Relaxed crystal structures

KSbS2 (C2/c), relaxed in r2SCAN+rVV10:
{"group": "C2/c", "cell": {"a": 8.843, "b": 8.907, "c": 6.871, "beta": 122.14}, "sites": [["K", "4e", 0, 0.6398, 0.25], ["Sb", "4e", 0, 0.0963, 0.25], ["S", "8f", 0.2037, 0.9249, 0.2234]]}

AgSbI4 (Imma), relaxed in r2SCAN+rVV10:
{"group": "Imma", "cell": {"a": 8.525, "b": 8.527, "c": 12.202}, "sites": [["Sb", "4a", 0, 0, 0], ["Ag", "4d", 0.25, 0.25, 0.75], ["I", "8h", 0, -0.0051, 0.2468], ["I", "8i", 0.2562, 0.25, 0.0106]]}

AgSbI4 (P2/c), relaxed in r2SCAN+rVV10:
{"group": "P2/c", "cell": {"a": 7.265, "b": 8.709, "c": 7.364, "beta": 105.19}, "sites": [["Sb", "2e", 0, 0.1342, 0.25], ["Ag", "2f", 0.5, 0.3765, 0.25], ["I", "4g", 0.2492, -0.1242, 0.4805], ["I", "4g", 0.2523, 0.3747, 0.4783]]}

KMgSb (P4/nmm), relaxed in r2SCAN+rVV10:
{"group": "P4/nmm", "origin": 2, "cell": {"a": 4.797, "c": 8.184}, "sites": [["Mg", "2a", 0.75, 0.25, 0], ["Sb", "2c", 0.25, 0.25, 0.2014], ["K", "2c", 0.25, 0.25, 0.6469]]}

KCaSb (P4/nmm), relaxed in r2SCAN+rVV10:
{"group": "P4/nmm", "origin": 2, "cell": {"a": 5.292, "c": 8.218}, "sites": [["Ca", "2a", 0.75, 0.25, 0], ["Sb", "2c", 0.25, 0.25, 0.2059], ["K", "2c", 0.25, 0.25, 0.6334]]}

AgSbI4 (Cmcm), relaxed in r2SCAN+rVV10:
{"group": "Cmcm", "cell": {"a": 8.384, "b": 12.026, "c": 8.953}, "sites": [["Sb", "4a", 0, 0, 0], ["Ag", "4c", 0, 0.3291, 0.25], ["I", "8f", 0, 0.248, -0.0314], ["I", "8g", 0.2484, 0.5119, 0.25]]}

AgSbBr4 (P2/c), relaxed in r2SCAN+rVV10:
{"group": "P2/c", "cell": {"a": 6.844, "b": 8.103, "c": 6.945, "beta": 106.77}, "sites": [["Sb", "2e", 0, 0.1385, 0.25], ["Ag", "2f", 0.5, 0.3837, 0.25], ["Br", "4g", 0.2479, -0.1259, 0.4904], ["Br", "4g", 0.2483, 0.3727, 0.4795]]}

AgSbI4 (C2/c), relaxed in r2SCAN+rVV10:
{"group": "C2/c", "cell": {"a": 8.602, "b": 17.345, "c": 7.357, "beta": 125.78}, "sites": [["Sb", "4e", 0, 0.0661, 0.25], ["Ag", "4e", 0, 0.3033, 0.25], ["I", "8f", 0.7469, 0.9363, 0.2441], ["I", "8f", 0.7435, 0.1837, 0.2413]]}
